Relaxed structures from a DFT study of an adatom of Sn on free-standing monolayer 2H-MoSe2

They can include metastable forms and reference structures, such as a clean host or a free molecule. Learned potentials proposed many of the starting structures, and made any amorphous part.

A slab (Mo36Se72Sn, charge +2), relaxed in rev-vdW-DF2:
109
Lattice="19.8217 0 0 -9.9108 17.1661 0 0 0 19" pbc="T T F"
Se 8.259 4.769 6.849
Se 11.561 4.769 6.849
Se 9.91 7.629 6.849
Se 3.303 1.908 6.906
Se 6.602 1.912 6.87
Se 9.91 1.911 6.852
Se 13.218 1.912 6.87
Se 16.517 1.908 6.906
Se -1.658 4.747 6.898
Se 1.656 4.747 6.898
Se 4.956 4.763 6.87
Se 14.864 4.763 6.87
Se -3.307 7.623 6.858
Se -0.001 7.61 6.87
Se 3.305 7.623 6.858
Se 6.609 7.628 6.852
Se 13.211 7.628 6.852
Se -4.963 10.492 6.858
Se -1.656 10.489 6.855
Se 1.655 10.489 6.855
Se 4.961 10.492 6.858
Se 8.264 10.492 6.87
Se 11.556 10.492 6.87
Se -6.63 13.359 6.899
Se -3.322 13.362 6.87
Se -0.001 13.356 6.855
Se 3.32 13.362 6.87
Se 6.628 13.359 6.899
Se 9.91 13.352 6.906
Se -4.973 16.228 6.899
Se -1.657 16.218 6.858
Se 1.655 16.218 6.858
Se 4.971 16.228 6.898
Se -0.001 1.88 6.993
Se -8.284 16.227 6.993
Se 8.282 16.227 6.993
Mo 6.617 0.008 8.549
Mo 9.91 0.006 8.529
Mo 13.203 0.008 8.549
Mo 8.264 2.868 8.53
Mo 11.556 2.867 8.53
Mo 3.315 5.728 8.549
Mo 6.614 5.724 8.53
Mo 9.91 5.723 8.523
Mo 13.206 5.724 8.53
Mo 16.505 5.728 8.549
Mo -1.656 8.58 8.532
Mo 1.654 8.58 8.532
Mo 4.959 8.581 8.529
Mo 8.261 8.576 8.53
Mo 11.559 8.576 8.53
Mo 14.861 8.581 8.529
Mo -3.309 11.443 8.532
Mo -0.001 11.445 8.525
Mo 3.307 11.443 8.532
Mo 6.607 11.431 8.549
Mo 13.213 11.431 8.549
Mo -1.654 14.31 8.532
Mo 1.652 14.31 8.532
Mo 3.328 0.036 8.608
Mo 16.492 0.036 8.607
Mo 1.694 2.866 8.607
Mo 4.969 2.87 8.565
Mo 14.851 2.87 8.565
Mo 18.126 2.866 8.608
Mo -0.001 5.711 8.563
Mo 9.91 11.428 8.565
Mo -4.966 14.311 8.563
Mo 4.964 14.311 8.563
Mo 8.276 14.266 8.607
Mo 11.544 14.266 8.608
Mo -0.001 0 8.701
Se 6.638 1.917 10.222
Se 9.91 1.912 10.204
Se 13.182 1.917 10.222
Se -1.679 4.811 10.244
Se 1.678 4.811 10.244
Se 4.978 4.791 10.222
Se 8.267 4.774 10.203
Se 11.553 4.774 10.203
Se 14.842 4.791 10.222
Se -3.312 7.644 10.211
Se -0.001 7.642 10.213
Se 3.31 7.644 10.211
Se 6.61 7.628 10.205
Se 9.91 7.62 10.203
Se 13.21 7.628 10.205
Se -4.948 10.477 10.211
Se -1.651 10.492 10.201
Se 1.649 10.492 10.201
Se 4.946 10.477 10.211
Se 8.251 10.459 10.222
Se 11.569 10.459 10.222
Se -6.585 13.308 10.244
Se -3.294 13.346 10.213
Se -0.001 13.35 10.201
Se 3.292 13.346 10.213
Se 6.583 13.308 10.244
Se -4.907 16.215 10.244
Se -1.637 16.212 10.211
Se 1.635 16.212 10.211
Se 4.905 16.215 10.244
Se 3.36 1.941 10.282
Se 16.46 1.941 10.282
Se -0.001 2.035 10.299
Se 9.91 13.286 10.282
Se -8.149 16.149 10.299
Se 8.147 16.149 10.299
Sn -0.001 0.001 12.151

A slab (Mo36Se72Sn, charge +1, net moment 1 μB), relaxed in rev-vdW-DF2:
109
Lattice="19.8217 0 0 -9.9108 17.1661 0 0 0 19" pbc="T T F"
Se 0 1.902 6.736
Se 3.308 1.907 6.732
Se 6.608 1.908 6.723
Se 9.911 1.908 6.717
Se 13.214 1.908 6.723
Se 16.514 1.907 6.732
Se -1.654 4.762 6.725
Se 1.654 4.762 6.725
Se 4.957 4.766 6.719
Se 8.26 4.767 6.714
Se 11.562 4.767 6.714
Se 14.864 4.766 6.719
Se -3.304 7.627 6.717
Se 0 7.626 6.718
Se 3.304 7.627 6.717
Se 6.607 7.627 6.714
Se 9.911 7.626 6.713
Se 13.214 7.627 6.714
Se -4.956 10.489 6.719
Se -1.653 10.492 6.718
Se 1.653 10.492 6.718
Se 4.956 10.489 6.718
Se 8.26 10.486 6.721
Se 11.562 10.486 6.721
Se -6.611 13.35 6.732
Se 6.611 13.35 6.732
Se 9.911 13.341 6.724
Se -3.31 13.357 6.727
Se 0 13.354 6.721
Se 3.31 13.357 6.727
Se -4.958 16.221 6.734
Se -1.652 16.214 6.721
Se 1.652 16.214 6.721
Se 4.957 16.221 6.734
Se -8.257 16.213 6.768
Se 8.257 16.213 6.768
Mo 0 0.022 8.428
Mo 3.326 0.021 8.421
Mo 6.614 0.003 8.401
Mo 9.911 0.003 8.393
Mo 13.208 0.003 8.401
Mo 16.496 0.021 8.421
Mo 1.656 2.86 8.406
Mo 4.961 2.866 8.401
Mo 8.262 2.863 8.392
Mo 11.56 2.863 8.392
Mo 14.86 2.866 8.401
Mo 18.166 2.86 8.406
Mo 0 5.719 8.395
Mo 3.307 5.722 8.393
Mo 6.61 5.721 8.389
Mo 9.911 5.721 8.387
Mo 13.212 5.721 8.389
Mo 16.514 5.722 8.393
Mo -1.652 8.582 8.39
Mo 1.652 8.582 8.39
Mo 4.956 8.58 8.39
Mo 8.26 8.576 8.389
Mo 11.562 8.576 8.389
Mo 14.865 8.58 8.39
Mo -3.306 11.443 8.393
Mo 0 11.445 8.391
Mo 3.306 11.443 8.393
Mo 6.607 11.436 8.398
Mo 9.911 11.433 8.4
Mo 13.215 11.436 8.398
Mo -4.961 14.311 8.406
Mo -1.652 14.308 8.396
Mo 1.652 14.308 8.395
Mo 4.961 14.311 8.406
Mo 8.274 14.273 8.413
Mo 11.547 14.273 8.413
Se 0 1.935 10.092
Se 3.32 1.93 10.087
Se 6.618 1.914 10.072
Se 9.911 1.911 10.066
Se 13.203 1.914 10.071
Se 16.501 1.93 10.087
Se -1.656 4.778 10.071
Se 1.656 4.778 10.071
Se 4.963 4.778 10.068
Se 8.262 4.771 10.063
Se 11.56 4.771 10.063
Se 14.859 4.778 10.068
Se -3.304 7.63 10.064
Se 0 7.631 10.064
Se 3.304 7.63 10.064
Se 6.608 7.626 10.063
Se 9.911 7.623 10.063
Se 13.214 7.626 10.063
Se -4.952 10.482 10.067
Se -1.651 10.489 10.064
Se 1.651 10.489 10.064
Se 4.952 10.482 10.067
Se 8.256 10.473 10.069
Se 11.565 10.473 10.069
Se -6.602 13.331 10.077
Se -3.301 13.349 10.069
Se 0 13.35 10.067
Se 3.301 13.349 10.069
Se 6.602 13.331 10.077
Se 9.911 13.32 10.095
Se -8.233 16.188 10.077
Se -4.931 16.216 10.083
Se -1.644 16.213 10.07
Se 1.644 16.213 10.07
Se 4.93 16.216 10.083
Se 8.233 16.189 10.077
Sn 9.911 16.419 12.287

A slab (Mo36Se72Sn, net moment 2 μB), relaxed in rev-vdW-DF2:
109
Lattice="19.8217 0 0 -9.9108 17.1661 0 0 0 19" pbc="T T F"
Se -0.004 1.918 6.509
Se 3.307 1.919 6.509
Se 6.608 1.908 6.525
Se 9.912 1.907 6.526
Se 13.214 1.907 6.526
Se 16.517 1.908 6.525
Se -1.653 4.772 6.525
Se 1.652 4.769 6.528
Se 4.956 4.772 6.525
Se 8.259 4.769 6.525
Se 11.563 4.768 6.526
Se 14.866 4.769 6.526
Se -3.303 7.63 6.528
Se 0.001 7.63 6.529
Se 3.303 7.63 6.529
Se 6.606 7.63 6.528
Se 9.91 7.629 6.525
Se 13.215 7.629 6.525
Se -4.953 10.488 6.525
Se -1.651 10.49 6.529
Se 1.652 10.49 6.531
Se 4.955 10.491 6.529
Se 8.256 10.488 6.525
Se 11.563 10.489 6.525
Se -6.599 13.342 6.509
Se 9.903 13.342 6.509
Se -3.303 13.351 6.528
Se 0.001 13.351 6.529
Se 3.303 13.351 6.529
Se 6.607 13.351 6.528
Se -8.259 16.212 6.53
Se -4.944 16.21 6.509
Se -1.648 16.211 6.525
Se 1.652 16.211 6.528
Se 4.952 16.211 6.525
Se 8.247 16.21 6.509
Mo 3.335 0.018 8.177
Mo 9.911 0.001 8.199
Mo 13.214 0.001 8.199
Mo 19.791 0.018 8.177
Mo -1.649 2.863 8.195
Mo 1.652 2.852 8.193
Mo 4.953 2.863 8.194
Mo 8.26 2.862 8.197
Mo 11.563 2.861 8.199
Mo 14.865 2.862 8.197
Mo -3.304 5.722 8.199
Mo -0.002 5.722 8.2
Mo 3.305 5.722 8.2
Mo 6.608 5.722 8.199
Mo 9.911 5.722 8.198
Mo 13.215 5.722 8.198
Mo -4.956 8.582 8.199
Mo -1.651 8.583 8.202
Mo 1.652 8.582 8.203
Mo 4.955 8.583 8.202
Mo 8.26 8.583 8.199
Mo 11.563 8.581 8.197
Mo -6.604 11.445 8.194
Mo -3.305 11.443 8.2
Mo 0 11.444 8.203
Mo 3.304 11.444 8.203
Mo 6.608 11.443 8.2
Mo 9.908 11.445 8.194
Mo -4.963 14.31 8.193
Mo -1.651 14.307 8.2
Mo 1.652 14.305 8.202
Mo 4.955 14.307 8.2
Mo 8.267 14.31 8.193
Mo 11.563 14.269 8.177
Mo -3.303 17.163 8.194
Mo 6.606 17.163 8.195
Se -8.259 16.212 9.814
Se -0.002 1.903 9.871
Se 3.306 1.903 9.871
Se 6.607 1.907 9.867
Se 9.911 1.908 9.871
Se 13.215 1.908 9.871
Se 16.518 1.907 9.868
Se -1.653 4.767 9.871
Se 1.652 4.761 9.868
Se 4.956 4.767 9.871
Se 8.26 4.768 9.871
Se 11.563 4.768 9.871
Se 14.866 4.768 9.871
Se -3.305 7.629 9.872
Se 0 7.628 9.874
Se 3.304 7.628 9.874
Se 6.608 7.629 9.872
Se 9.912 7.629 9.871
Se 13.214 7.629 9.871
Se -4.957 10.49 9.871
Se -1.653 10.491 9.874
Se 1.652 10.49 9.875
Se 4.957 10.491 9.874
Se 8.261 10.49 9.871
Se 11.563 10.491 9.867
Se -6.612 13.351 9.871
Se -3.31 13.355 9.868
Se -0.001 13.352 9.874
Se 3.305 13.352 9.875
Se 6.614 13.355 9.869
Se 9.915 13.351 9.871
Se -4.958 16.216 9.871
Se -1.653 16.214 9.871
Se 1.652 16.214 9.872
Se 4.956 16.214 9.872
Se 8.261 16.216 9.871
Sn -8.255 16.211 12.491
